Relaxed structures from a DFT study of these cases:
- Rh (Fm-3m)
- pseudomorphic Rh on Cu(111)

They can include metastable forms and reference structures, such as a clean host or a free molecule. Learned potentials proposed many of the starting structures, and made any amorphous part.

Whole layers (Cu8Rh, net moment 0.7 μB), relaxed in r2SCAN+rVV10 with the first 2 atoms held:
9
Lattice="2.5177 0 0 1.2589 2.1804 0 0 0 36.4" pbc="T T F"
Cu 1.259 0.727 2
Cu 2.518 1.454 4.056
Cu 0 0 6.107
Cu 1.259 0.727 8.166
Cu 2.518 1.454 10.223
Cu 0.001 0 12.283
Cu 1.26 0.727 14.338
Cu 2.519 1.454 16.394
Rh 0.001 0 18.566

Whole layers (Cu8Rh, net moment 0.7 μB), relaxed in r2SCAN+rVV10 with the first 2 atoms held:
9
Lattice="2.5177 0 0 1.2589 2.1804 0 0 0 36.4" pbc="T T F"
Cu 1.259 0.727 2
Cu 2.518 1.454 4.056
Cu 0 0 6.107
Cu 1.259 0.727 8.166
Cu 2.518 1.453 10.223
Cu 1.26 2.18 12.283
Cu 1.26 0.726 14.341
Cu 2.519 1.453 16.398
Rh 1.26 0.726 18.574

Whole layers (Cu8Rh), relaxed in PBEsol with the first 2 atoms held:
9
Lattice="2.52 0 0 1.26 2.1824 0 0 0 36.4328" pbc="T T F"
Cu 1.26 0.728 2.002
Cu 2.52 1.455 4.059
Cu 0.001 0 6.112
Cu 1.262 0.728 8.171
Cu 2.523 1.456 10.229
Cu 0.004 0.001 12.291
Cu 1.265 0.729 14.348
Cu 2.526 1.457 16.403
Rh 0.006 0.002 18.562

Whole layers (Cu8Rh), relaxed in rev-vdW-DF2 with the first 2 atoms held:
9
Lattice="2.5511 0 0 1.2755 2.2093 0 0 0 36.8827" pbc="T T F"
Cu 1.276 0.736 2.027
Cu 2.551 1.473 4.109
Cu 0 0 6.188
Cu 1.275 0.736 8.273
Cu 2.551 1.473 10.357
Cu 3.826 2.209 12.445
Cu 1.275 0.736 14.528
Cu 2.55 1.472 16.607
Rh 3.826 2.209 18.785

Whole layers (Cu8Rh), relaxed in RPBE with the first 2 atoms held:
9
Lattice="2.5973 0 0 1.2986 2.2493 0 0 0 37.5502" pbc="T T F"
Cu 1.299 0.75 2.063
Cu 2.597 1.5 4.184
Cu 0 0 6.3
Cu 1.299 0.75 8.423
Cu 2.597 1.5 10.546
Cu 0 0 12.673
Cu 1.299 0.75 14.795
Cu 2.597 1.5 16.915
Rh 0 0 19.112

Whole layers (Cu8Rh2), relaxed in r2SCAN+rVV10 with the first 2 atoms held:
10
Lattice="2.5177 0 0 1.2589 2.1804 0 0 0 36.4" pbc="T T F"
Cu 1.259 0.727 2
Cu 2.518 1.454 4.056
Cu 1.259 2.18 6.106
Cu 1.259 0.726 8.164
Cu 2.518 1.452 10.219
Cu 1.26 2.179 12.277
Cu 1.26 0.725 14.333
Cu 2.519 1.451 16.382
Rh 1.26 2.177 18.58
Rh 1.26 0.724 20.82

Whole layers (Cu8Rh2), relaxed in r2SCAN+rVV10 with the first 2 atoms held:
10
Lattice="2.5177 0 0 1.2589 2.1804 0 0 0 36.4" pbc="T T F"
Cu 1.259 0.727 2
Cu 2.518 1.454 4.056
Cu 1.259 2.179 6.106
Cu 1.258 0.723 8.163
Cu 2.517 1.448 10.217
Cu 1.258 2.173 12.276
Cu 1.258 0.718 14.332
Cu 2.516 1.442 16.381
Rh 1.256 2.164 18.578
Rh 2.515 1.436 20.825

Whole layers (Cu8Rh2), relaxed in PBEsol with the first 2 atoms held:
10
Lattice="2.52 0 0 1.26 2.1824 0 0 0 36.4328" pbc="T T F"
Cu 1.26 0.728 2.002
Cu 2.52 1.455 4.059
Cu 2.52 0.002 6.11
Cu 1.261 0.731 8.167
Cu 2.521 1.46 10.222
Cu 2.521 0.007 12.282
Cu 1.261 0.735 14.339
Cu 2.521 1.463 16.39
Rh 2.521 0.008 18.582
Rh 2.521 1.462 20.811

Whole layers (Cu8Rh2), relaxed in rev-vdW-DF2 with the first 2 atoms held:
10
Lattice="2.5511 0 0 1.2755 2.2093 0 0 0 36.8827" pbc="T T F"
Cu 1.276 0.736 2.026
Cu 2.551 1.473 4.109
Cu 0 0.001 6.186
Cu 1.276 0.739 8.27
Cu 2.552 1.477 10.352
Cu 2.553 0.006 12.438
Cu 1.278 0.746 14.522
Cu 2.554 1.485 16.599
Rh 2.555 0.016 18.812
Rh 2.555 1.49 21.057

Whole layers (Cu8Rh2), relaxed in RPBE with the first 2 atoms held:
10
Lattice="2.5973 0 0 1.2986 2.2493 0 0 0 37.5502" pbc="T T F"
Cu 1.299 0.75 2.063
Cu 2.597 1.5 4.184
Cu 1.298 2.246 6.297
Cu 1.297 0.742 8.418
Cu 2.595 1.488 10.536
Cu 1.296 2.235 12.66
Cu 1.296 0.732 14.782
Cu 2.594 1.479 16.896
Rh 1.295 2.227 19.133
Rh 2.594 1.477 21.388

Whole layers (Cu8Rh3, net moment 0.8 μB), relaxed in r2SCAN+rVV10 with the first 2 atoms held:
11
Lattice="2.5177 0 0 1.2589 2.1804 0 0 0 36.4" pbc="T T F"
Cu 1.259 0.727 2
Cu 2.518 1.454 4.056
Cu 2.517 0.001 6.107
Cu 1.257 0.729 8.166
Cu 2.514 1.456 10.222
Cu 2.513 0.004 12.281
Cu 1.254 0.731 14.337
Cu 2.511 1.459 16.387
Rh 2.511 0.006 18.587
Rh 2.51 1.459 20.867
Rh 2.51 0.006 23.132

Whole layers (Cu8Rh3, net moment 0.9 μB), relaxed in r2SCAN+rVV10 with the first 2 atoms held:
11
Lattice="2.5177 0 0 1.2589 2.1804 0 0 0 36.4" pbc="T T F"
Cu 1.259 0.727 2
Cu 2.518 1.454 4.056
Cu 2.517 0.001 6.107
Cu 1.258 0.728 8.165
Cu 2.516 1.456 10.221
Cu 2.516 0.003 12.281
Cu 1.256 0.73 14.337
Cu 2.515 1.458 16.384
Rh 2.514 0.004 18.587
Rh 2.514 1.458 20.855
Rh 1.255 0.732 23.108

Whole layers (Cu8Rh3), relaxed in PBEsol with the first 2 atoms held:
11
Lattice="2.52 0 0 1.26 2.1824 0 0 0 36.4328" pbc="T T F"
Cu 1.26 0.728 2.002
Cu 2.52 1.455 4.059
Cu 2.519 0.001 6.112
Cu 1.259 0.729 8.172
Cu 2.519 1.457 10.23
Cu 2.518 0.002 12.292
Cu 1.258 0.73 14.35
Cu 2.517 1.458 16.403
Rh 2.517 0.004 18.602
Rh 2.517 1.459 20.85
Rh 1.257 0.731 23.078

Whole layers (Cu8Rh3), relaxed in rev-vdW-DF2 with the first 2 atoms held:
11
Lattice="2.5511 0 0 1.2755 2.2093 0 0 0 36.8827" pbc="T T F"
Cu 1.276 0.736 2.026
Cu 2.551 1.473 4.109
Cu 0 0 6.188
Cu 1.276 0.736 8.274
Cu 2.551 1.473 10.357
Cu 0 0 12.446
Cu 1.276 0.737 14.53
Cu 2.551 1.473 16.606
Rh 0 0 18.824
Rh 2.551 1.473 21.083
Rh 1.276 0.736 23.325

Whole layers (Cu8Rh3), relaxed in RPBE with the first 2 atoms held:
11
Lattice="2.5973 0 0 1.2986 2.2493 0 0 0 37.5502" pbc="T T F"
Cu 1.299 0.75 2.063
Cu 2.597 1.5 4.184
Cu 0 0 6.299
Cu 1.299 0.75 8.423
Cu 2.597 1.5 10.545
Cu 0 0 12.672
Cu 1.298 0.75 14.794
Cu 2.597 1.5 16.909
Rh 2.597 0 19.152
Rh 2.597 1.5 21.418
Rh 1.298 0.75 23.669

Whole layers (Cu8Rh, net moment 0.4 μB), relaxed in r2SCAN+rVV10 with the first 2 atoms held:
9
Lattice="2.5177 0 0 1.2589 2.1804 0 0 0 36.4" pbc="T T F"
Cu 1.259 0.727 2
Cu 2.518 1.454 4.056
Cu 1.259 2.18 6.107
Cu 1.259 0.726 8.166
Cu 2.518 1.453 10.223
Cu 1.26 2.179 12.281
Cu 1.26 0.726 14.324
Rh 2.519 1.453 16.519
Cu 1.26 2.179 18.7

Whole layers (Cu8Rh, net moment 0.5 μB), relaxed in r2SCAN+rVV10 with the first 2 atoms held:
9
Lattice="2.5177 0 0 1.2589 2.1804 0 0 0 36.4" pbc="T T F"
Cu 1.259 0.727 2
Cu 2.518 1.454 4.056
Cu 0 0 6.106
Cu 1.259 0.727 8.164
Cu 2.518 1.454 10.219
Cu 0 0 12.277
Cu 1.259 0.727 14.322
Rh 2.518 1.454 16.521
Cu 1.259 0.727 18.712

Whole layers (Cu8Rh), relaxed in PBEsol with the first 2 atoms held:
9
Lattice="2.52 0 0 1.26 2.1824 0 0 0 36.4328" pbc="T T F"
Cu 1.26 0.728 2.002
Cu 2.52 1.455 4.059
Cu 0 0 6.111
Cu 1.26 0.727 8.171
Cu 2.52 1.455 10.229
Cu 0 0 12.289
Cu 1.26 0.727 14.334
Rh 2.52 1.455 16.522
Cu 1.26 2.182 18.695

Whole layers (Cu8Rh), relaxed in rev-vdW-DF2 with the first 2 atoms held:
9
Lattice="2.5511 0 0 1.2755 2.2093 0 0 0 36.8827" pbc="T T F"
Cu 1.276 0.736 2.027
Cu 2.551 1.473 4.109
Cu 0 0 6.187
Cu 1.276 0.736 8.273
Cu 2.551 1.473 10.357
Cu 0 0 12.444
Cu 1.276 0.736 14.513
Rh 2.551 1.473 16.72
Cu 0 0 18.917

Whole layers (Cu8Rh), relaxed in RPBE with the first 2 atoms held:
9
Lattice="2.5973 0 0 1.2986 2.2493 0 0 0 37.5502" pbc="T T F"
Cu 1.299 0.75 2.063
Cu 2.597 1.5 4.184
Cu 2.597 0.001 6.297
Cu 1.298 0.751 8.42
Cu 2.596 1.501 10.542
Cu 2.596 0.001 12.667
Cu 1.298 0.751 14.773
Rh 2.596 1.501 17.004
Cu 2.596 0.002 19.218
